Relaxed point defects in Hg3OCl4 (P213)

Each is one defect in a periodic cell, named by the atoms that it adds and removes. Nearby atoms may have rearranged, and its site needn't be the most stable one. Unless it was free, the lattice is the bulk crystal's, which may come from another functional.

S in place of one Cl atom (Cl31Hg24O8S, charge -1), relaxed in r2SCAN:
64
Lattice="9.3158 9.3158 0 9.3158 0 -9.3158 0 9.3158 -9.3158" pbc="T T T"
Cl 15.737 17.008 -16.99
Hg 14.644 14.086 -16.565
Cl 8.829 10.14 -16.079
Cl 12.326 12.26 -15.642
Cl 16.063 13.468 -14.834
Hg 9.464 11.834 -14.617
Cl 13.269 16.136 -14.51
Hg 6.876 8.629 -14.159
Hg 11.275 14.876 -14.244
Cl 8.535 7.179 -13.418
Hg 14.1 11.554 -13.316
O 10.04 13.345 -13.33
Cl 11.409 9.801 -13.152
Cl 7.679 10.943 -12.312
Cl 16.932 10.989 -12.337
Cl 13.41 13.281 -11.934
Hg 8.716 13.83 -11.827
Hg 8.702 4.392 -11.695
Cl 5.239 8.499 -11.446
Cl 14.498 8.48 -11.383
Hg 10.012 9.084 -11.434
Cl 10.961 6.287 -10.983
Cl 10.997 15.681 -11.008
Cl 10.282 2.546 -10.059
Cl 7.274 14.472 -10.12
Cl 7.247 5.131 -10.024
Hg 13.817 6.715 -10.026
Hg 4.508 6.797 -10.045
O 8.712 8.637 -9.879
Cl 10.113 11.858 -9.851
Hg 7.183 9.964 -9.463
Hg 16.507 10.012 -9.486
Hg 11.806 13.299 -9.181
Cl 5.445 11.368 -8.859
O 13.331 5.174 -8.768
Cl 14.791 11.431 -8.815
O 3.998 5.316 -8.683
Hg 9.177 16.46 -8.675
Hg 11.244 4.345 -8.639
Cl 2.567 8.758 -8.553
Cl 11.911 8.786 -8.533
Hg 9.198 7.198 -8.436
Cl 6.251 7.668 -7.613
Cl 9.874 14.762 -7.241
Hg 5.311 4.843 -7.146
S 9.67 5.385 -7.054
Hg 3.975 9.505 -6.855
Hg 13.371 9.443 -6.846
Cl 8.794 10.087 -6.746
Cl 12.311 12.304 -6.361
O 5.401 0.683 -5.365
Cl 6.697 4.162 -5.405
O 5.269 10.005 -5.298
Hg 9.483 11.802 -5.335
Cl 3.874 6.741 -5.156
Hg 6.766 8.67 -4.781
Hg 2.201 5.29 -4.439
Cl 8.473 7.253 -4.088
Hg 4.849 2.149 -4.003
O 0.627 4.01 -4.021
Cl 11.433 9.82 -3.924
Cl 4.103 3.799 -2.559
Hg 10.055 9.201 -2.154
O 8.689 8.674 -0.684

S in place of one Cl atom (Cl31Hg24O8S, charge +1), loosely relaxed in r2SCAN:
64
Lattice="9.3158 9.3158 0 9.3158 0 -9.3158 0 9.3158 -9.3158" pbc="T T T"
Cl 15.836 17.044 -16.954
Hg 14.202 13.911 -16.764
Cl 8.809 10.208 -16.149
Cl 12.433 12.232 -15.557
Cl 15.949 13.441 -15.163
Hg 9.554 11.879 -14.739
Cl 13.302 16.048 -14.649
Hg 6.843 8.713 -14.121
Hg 11.644 14.649 -13.813
Cl 8.487 7.265 -13.373
O 10.026 13.408 -13.425
Cl 11.548 9.879 -13.271
Hg 14.342 11.621 -13.342
Cl 7.635 11.128 -12.409
Cl 17.084 11 -12.278
Cl 13.711 13.368 -11.926
Hg 8.752 13.811 -11.84
Hg 10.138 3.303 -11.654
Hg 9.976 9.36 -11.672
Cl 5.115 8.546 -11.488
Cl 14.675 8.142 -11.283
Cl 11.036 15.654 -11.075
Cl 10.647 6.146 -10.855
O 8.651 9.018 -10.139
Hg 4.502 6.901 -9.967
Cl 7.384 14.228 -9.997
Cl 10.267 11.853 -9.934
Hg 7.031 10.241 -9.726
Hg 16.426 9.9 -9.623
Cl 10.79 2.613 -9.525
Hg 14.349 6.54 -9.498
Hg 11.972 13.256 -9.259
Hg 12.094 5.018 -9.118
Cl 5.136 11.35 -9
Cl 14.75 11.367 -8.901
Cl 7.951 4.504 -8.716
O 4.084 5.318 -8.699
Hg 9.03 7.546 -8.745
Hg 9.24 16.458 -8.655
Cl 11.943 8.59 -8.511
Cl 2.57 8.681 -8.443
Cl 6.228 7.677 -7.677
S 9.036 5.649 -7.318
Cl 9.916 14.683 -7.315
O 10.433 5.07 -7.248
Hg 5.263 4.902 -7.039
Hg 13.326 9.509 -6.869
Cl 8.628 10.181 -6.944
Hg 4.009 9.456 -6.763
Cl 12.316 12.285 -6.413
Hg 9.289 11.959 -5.617
O 5.356 0.731 -5.378
Cl 6.632 4.249 -5.267
O 5.361 9.962 -5.245
Cl 3.811 6.831 -5.148
Hg 6.871 8.645 -4.796
Hg 2.041 5.408 -4.732
Cl 8.637 7.228 -4.274
O 0.494 4.106 -4.234
Hg 4.772 2.228 -4.061
Cl 11.346 9.972 -3.933
Cl 3.97 3.921 -2.661
Hg 10.047 9.032 -2.235
O 8.732 8.622 -0.689

S in place of one Cl atom (Cl31Hg24O8S, charge +3), loosely relaxed in r2SCAN:
64
Lattice="9.3158 9.3158 0 9.3158 0 -9.3158 0 9.3158 -9.3158" pbc="T T T"
Cl 15.758 17.036 -16.951
Hg 14.266 13.855 -16.745
Cl 8.901 10.08 -16.09
Cl 12.459 12.235 -15.564
Cl 15.932 13.7 -15.014
Cl 13.148 16.055 -14.766
Hg 9.699 11.655 -14.565
Hg 6.877 8.72 -14.146
Hg 11.583 14.637 -13.802
Cl 8.517 7.257 -13.403
Hg 14.364 11.659 -13.321
O 10.067 13.313 -13.333
Cl 11.616 9.754 -13.185
Cl 7.538 11.281 -12.53
Cl 17.102 11.088 -12.242
Cl 13.723 13.45 -11.985
Hg 9.919 9.324 -11.673
Hg 8.836 13.756 -11.724
Hg 10.2 3.351 -11.638
Cl 5.039 8.627 -11.634
Cl 14.617 7.963 -11.361
Cl 11.048 15.724 -11.087
Hg 4.553 6.875 -10.207
O 8.533 8.947 -10.231
Cl 10.088 6.031 -9.95
Hg 6.966 10.233 -9.898
Cl 10.304 11.813 -9.856
Cl 7.515 14.228 -9.848
Hg 16.324 9.775 -9.668
Cl 10.883 2.491 -9.584
Hg 14.473 6.384 -9.546
Hg 12.052 13.262 -9.446
Hg 12.178 4.885 -9.133
Cl 14.418 11.021 -9.097
Cl 5.133 11.385 -9.073
Cl 7.513 3.951 -8.986
O 4.307 5.219 -9.009
Hg 9.314 16.564 -8.595
Cl 2.805 8.589 -8.426
Cl 11.744 8.61 -8.358
Hg 9.239 8.312 -8.205
Cl 6.838 7.66 -7.704
S 8.597 4.979 -7.63
Cl 10.101 14.794 -7.295
O 9.768 4.228 -7.215
Hg 4.984 5.038 -7.013
Cl 8.373 10.638 -6.937
Hg 4.133 9.53 -6.768
Hg 13.287 9.497 -6.769
Cl 3.197 3.183 -6.376
Cl 7.136 4.511 -5.83
Hg 9.127 12.342 -5.54
O 5.362 0.756 -5.351
Cl 4.042 6.799 -5.213
O 5.43 10.012 -5.216
Hg 2.112 5.56 -4.719
Hg 6.948 8.725 -4.709
Cl 8.708 7.277 -4.28
O 0.53 4.355 -4.104
Hg 4.741 2.201 -3.98
Cl 11.282 10.124 -3.975
Cl 4.044 4.054 -2.711
Hg 10.051 9.078 -2.252
O 8.77 8.688 -0.651

S in place of one Cl atom (Cl31Hg24O8S, atomic moments summing to 0.7 μB), relaxed in r2SCAN:
64
Lattice="9.3158 9.3158 0 9.3158 0 -9.3158 0 9.3158 -9.3158" pbc="T T T"
Cl 15.662 17.003 -16.981
Hg 14.647 14.074 -16.614
Cl 8.846 10.103 -16.109
Cl 12.277 12.283 -15.616
Cl 16.032 13.493 -14.844
Hg 9.544 11.709 -14.569
Cl 13.083 16.061 -14.643
Hg 6.848 8.632 -14.217
Hg 11.483 14.642 -13.722
Cl 8.501 7.203 -13.423
Hg 14.176 11.55 -13.346
O 9.997 13.264 -13.252
Cl 11.442 9.802 -13.168
Cl 7.683 10.975 -12.342
Cl 16.951 11.025 -12.312
Cl 13.485 13.251 -11.913
Hg 8.647 13.745 -11.75
Hg 8.763 4.39 -11.664
Cl 5.216 8.463 -11.495
Hg 9.986 9.094 -11.493
Cl 14.481 8.505 -11.391
Cl 10.939 6.339 -10.974
Cl 10.978 15.635 -11.026
Hg 13.791 6.727 -10.059
Cl 7.241 14.491 -10.063
Cl 10.402 2.62 -10.028
Hg 4.501 6.81 -10.037
O 8.641 8.678 -9.956
Cl 7.338 5.088 -9.933
Cl 10.107 11.848 -9.832
Hg 7.122 10.011 -9.509
Hg 16.451 9.998 -9.509
Hg 11.778 13.309 -9.145
Cl 5.374 11.387 -8.895
Cl 14.734 11.423 -8.853
O 13.342 5.125 -8.845
O 3.969 5.341 -8.676
Hg 11.25 4.432 -8.589
Cl 2.568 8.751 -8.557
Hg 9.155 16.501 -8.642
Hg 9.094 7.249 -8.531
Cl 11.864 8.754 -8.54
Cl 6.286 7.68 -7.654
Hg 5.341 4.829 -7.206
Cl 9.856 14.79 -7.235
S 9.754 5.598 -7.008
Hg 3.981 9.489 -6.862
Hg 13.325 9.507 -6.894
Cl 8.771 10.126 -6.75
Cl 12.333 12.327 -6.379
Cl 6.925 4.191 -5.625
O 5.365 0.691 -5.4
O 5.307 10.001 -5.34
Hg 9.472 11.832 -5.335
Cl 3.915 6.732 -5.189
Hg 6.789 8.657 -4.8
Hg 2.214 5.315 -4.473
Hg 4.867 2.194 -4.068
Cl 8.482 7.241 -4.077
O 0.636 4.047 -4.036
Cl 11.425 9.865 -3.882
Cl 4.212 3.885 -2.641
Hg 10.021 9.21 -2.155
O 8.67 8.687 -0.674

S in place of one Cl atom (Cl31Hg24O8S, charge +2, atomic moments summing to 0.8 μB), loosely relaxed in r2SCAN:
64
Lattice="9.3158 9.3158 0 9.3158 0 -9.3158 0 9.3158 -9.3158" pbc="T T T"
Cl 15.8 17.057 -16.946
Hg 14.233 13.902 -16.751
Cl 8.848 10.196 -16.143
Cl 12.448 12.251 -15.552
Cl 15.974 13.455 -15.141
Hg 9.595 11.811 -14.666
Cl 13.323 16.009 -14.649
Hg 6.822 8.719 -14.129
Hg 11.684 14.622 -13.739
Cl 8.492 7.288 -13.4
Hg 14.375 11.635 -13.35
O 10.019 13.409 -13.414
Cl 11.581 9.872 -13.264
Cl 7.591 11.163 -12.445
Cl 17.09 11.01 -12.272
Cl 13.73 13.359 -11.905
Hg 8.755 13.8 -11.816
Hg 10.148 3.307 -11.699
Hg 9.965 9.364 -11.704
Cl 5.105 8.548 -11.514
Cl 14.627 8.163 -11.278
Cl 11.034 15.665 -11.074
Cl 10.458 6.155 -10.621
O 8.615 9.034 -10.197
Hg 4.501 6.879 -10.024
Cl 7.382 14.231 -9.979
Cl 10.251 11.836 -9.933
Hg 7.01 10.273 -9.784
Cl 10.814 2.609 -9.569
Hg 16.408 9.898 -9.61
Hg 14.382 6.553 -9.491
Hg 11.952 13.257 -9.296
Hg 12.21 4.899 -9.232
Cl 5.118 11.359 -9.016
Cl 14.724 11.342 -8.861
O 4.068 5.321 -8.731
Hg 9.036 7.636 -8.693
Cl 7.99 4.425 -8.642
Hg 9.232 16.475 -8.646
Cl 11.797 8.528 -8.408
Cl 2.633 8.662 -8.435
Cl 6.477 7.629 -7.795
S 9.001 5.536 -7.257
Cl 9.92 14.691 -7.331
O 10.4 5.05 -7.181
Hg 5.191 4.856 -7.058
Cl 8.601 10.206 -6.951
Hg 4.036 9.47 -6.756
Hg 13.235 9.478 -6.807
Cl 12.303 12.301 -6.42
Hg 9.284 11.996 -5.64
O 5.318 0.733 -5.377
Cl 6.659 4.307 -5.332
O 5.4 9.975 -5.264
Cl 3.846 6.841 -5.186
Hg 2.038 5.452 -4.783
Hg 6.898 8.662 -4.773
O 0.497 4.149 -4.254
Cl 8.658 7.217 -4.326
Hg 4.758 2.246 -4.065
Cl 11.34 10.004 -3.915
Cl 3.979 3.999 -2.711
Hg 10.043 9.037 -2.226
O 8.72 8.631 -0.684

One interstitial H atom (Cl32HHg24O8, charge +1), loosely relaxed in r2SCAN:
65
Lattice="9.3158 9.3158 0 9.3158 0 -9.3158 0 9.3158 -9.3158" pbc="T T T"
Cl 15.665 16.976 -16.952
Hg 14.702 14.135 -16.442
Cl 8.747 10.163 -16.065
Cl 12.331 12.328 -15.626
Hg 9.522 11.886 -14.706
Cl 16.094 13.467 -14.712
Cl 13.24 16.102 -14.48
Hg 6.805 8.693 -14.209
Hg 11.514 14.707 -13.806
Cl 8.474 7.237 -13.434
Cl 11.404 9.943 -13.306
O 10.015 13.358 -13.318
Hg 14.131 11.514 -13.244
Cl 16.976 11.001 -12.29
Cl 7.719 10.828 -12.236
Hg 8.686 4.405 -11.817
Cl 13.47 13.244 -11.849
Hg 8.693 13.851 -11.813
Hg 10.077 8.803 -11.706
Cl 5.226 8.499 -11.376
Cl 14.434 8.523 -11.404
Cl 11 15.665 -10.972
Cl 10.821 6.394 -10.93
Cl 7.247 5.198 -10.14
Cl 7.233 14.422 -10.108
Cl 10.176 11.809 -9.952
Cl 10.162 2.566 -9.884
Hg 4.42 6.83 -9.942
Hg 13.869 6.817 -9.945
O 8.884 8.873 -9.754
Hg 6.993 10.105 -9.773
Hg 16.461 9.987 -9.479
H 9.465 9.414 -9.199
Hg 11.82 13.244 -9.165
Hg 11.886 3.927 -9.113
Cl 14.739 11.398 -8.804
Cl 5.329 11.398 -8.709
Hg 9.142 16.452 -8.651
O 3.965 5.299 -8.608
O 13.357 5.315 -8.625
Hg 8.813 6.939 -8.548
Cl 2.551 8.742 -8.456
Cl 11.802 8.673 -8.464
Cl 6.401 7.693 -7.782
Cl 9.936 5.323 -7.231
Cl 9.818 14.726 -7.243
Hg 5.317 4.744 -7.144
Hg 13.226 9.466 -6.812
Cl 8.678 10.162 -6.829
Hg 3.909 9.516 -6.733
Cl 12.286 12.285 -6.349
O 5.28 0.712 -5.35
Cl 6.755 4.125 -5.433
Hg 9.461 11.818 -5.404
O 5.306 10.011 -5.272
Cl 3.888 6.757 -5.18
Hg 6.803 8.685 -4.762
Hg 2.179 5.309 -4.583
Cl 8.508 7.226 -4.19
Hg 4.732 2.181 -4.002
O 0.7 3.969 -4.04
Cl 11.395 9.826 -3.902
Cl 4.121 3.889 -2.557
Hg 9.983 9.143 -2.184
O 8.651 8.651 -0.667

One interstitial H atom (Cl32HHg24O8, charge -1), loosely relaxed in r2SCAN:
65
Lattice="9.3158 9.3158 0 9.3158 0 -9.3158 0 9.3158 -9.3158" pbc="T T T"
Cl 15.627 16.998 -17.002
Hg 14.511 14.278 -16.343
Cl 8.755 10.124 -16.133
Cl 12.295 12.294 -15.655
Hg 9.425 11.79 -14.653
Cl 12.97 16.195 -14.53
Cl 15.753 13.821 -14.438
Hg 6.809 8.653 -14.165
Hg 11.36 14.671 -13.824
Cl 8.531 7.242 -13.486
Hg 14.123 11.428 -13.309
O 9.943 13.256 -13.279
Cl 11.384 9.831 -13.186
Cl 16.912 10.999 -12.396
Cl 7.621 10.986 -12.332
Cl 13.301 13.078 -11.88
Hg 8.676 4.52 -11.762
Hg 8.597 13.771 -11.782
Cl 14.542 8.484 -11.473
Hg 9.943 9.106 -11.507
Cl 5.179 8.52 -11.446
Cl 10.974 15.641 -11.002
Cl 11.01 6.312 -10.915
Cl 7.204 5.16 -10.093
O 8.599 8.518 -10.059
Hg 4.471 6.794 -10.05
Hg 13.835 6.806 -10.019
Cl 7.261 14.527 -10.035
Cl 10.09 2.536 -9.871
Cl 10.028 11.851 -9.786
Hg 16.436 10.036 -9.637
Hg 7.271 9.942 -9.358
Hg 11.753 13.28 -9.156
Hg 11.784 3.963 -9.133
Cl 14.767 11.437 -8.838
O 3.982 5.265 -8.73
O 13.333 5.282 -8.694
Hg 9.226 16.633 -8.748
Cl 11.963 8.812 -8.649
Cl 2.594 8.91 -8.621
Cl 5.648 11.453 -8.65
Hg 9.198 7.189 -8.483
Cl 6.12 7.528 -7.692
Cl 9.839 5.276 -7.256
Cl 10.056 15.101 -7.221
Hg 5.283 4.825 -7.147
H 8.637 11.922 -7.046
Hg 4.025 9.502 -6.884
Hg 13.299 9.558 -6.892
Cl 8.911 9.307 -6.842
Cl 12.408 12.354 -6.355
Hg 9.215 12.46 -5.688
Cl 6.731 4.131 -5.438
O 5.359 9.981 -5.374
O 5.309 0.677 -5.349
Cl 3.904 6.745 -5.103
Hg 6.971 8.69 -4.978
Hg 2.217 5.341 -4.349
Hg 4.806 2.161 -3.986
Cl 8.489 7.129 -4.037
Cl 11.383 9.972 -4.004
O 0.694 4.006 -3.934
Cl 4.171 3.827 -2.488
Hg 9.955 9.236 -2.347
O 8.629 8.707 -0.835

One interstitial H atom (Cl32HHg24O8, atomic moments summing to 0.8 μB), loosely relaxed in r2SCAN:
65
Lattice="9.3158 9.3158 0 9.3158 0 -9.3158 0 9.3158 -9.3158" pbc="T T T"
Cl 15.647 16.999 -16.984
Hg 14.704 14.124 -16.491
Cl 8.775 10.149 -16.102
Cl 12.308 12.334 -15.649
Cl 16.153 13.342 -14.854
Hg 9.46 11.862 -14.691
Cl 13.217 16.05 -14.542
Hg 6.819 8.685 -14.17
Hg 11.49 14.67 -13.822
Cl 8.507 7.219 -13.535
Hg 14.139 11.536 -13.315
O 9.956 13.353 -13.338
Cl 11.399 9.911 -13.194
Cl 7.622 11.022 -12.347
Cl 16.95 11.007 -12.338
Cl 13.438 13.24 -11.903
Hg 8.629 13.826 -11.809
Hg 8.671 4.604 -11.747
Hg 9.924 9.161 -11.558
Cl 5.05 8.555 -11.524
Cl 14.438 8.618 -11.363
Cl 10.939 15.669 -11.041
Cl 11.041 6.456 -10.891
O 8.517 8.564 -10.157
Cl 7.114 5.154 -10.127
Cl 7.223 14.506 -10.083
Hg 4.403 6.865 -10.046
Hg 13.817 6.893 -9.923
Cl 10.115 2.597 -9.835
Cl 10.036 11.858 -9.788
Hg 7.015 9.925 -9.663
Hg 16.467 10.068 -9.531
Hg 11.749 13.313 -9.187
Hg 11.816 4.009 -9.12
Cl 5.394 11.391 -8.839
Cl 14.751 11.45 -8.788
O 3.944 5.328 -8.72
Hg 9.058 7.12 -8.747
Hg 9.162 16.535 -8.694
O 13.33 5.343 -8.628
Cl 2.526 8.834 -8.553
Cl 11.835 8.83 -8.495
Cl 6.175 7.588 -7.752
Cl 9.795 5.482 -7.252
Hg 5.309 4.862 -7.212
Cl 9.884 14.866 -7.242
Cl 8.534 9.575 -6.976
Hg 3.951 9.514 -6.842
Hg 13.297 9.512 -6.83
H 9.209 10.708 -6.59
Cl 12.373 12.382 -6.356
Cl 6.72 4.161 -5.487
Hg 9.715 12.137 -5.435
O 5.315 0.713 -5.333
O 5.288 10.009 -5.324
Cl 3.964 6.862 -5.178
Hg 6.672 8.612 -4.683
Hg 2.252 5.573 -4.293
Cl 8.392 7.177 -4.069
Hg 4.82 2.223 -3.999
Cl 11.314 9.859 -4.028
O 0.813 4.195 -3.8
Cl 4.179 3.912 -2.539
Hg 9.925 9.217 -2.279
O 8.651 8.721 -0.717
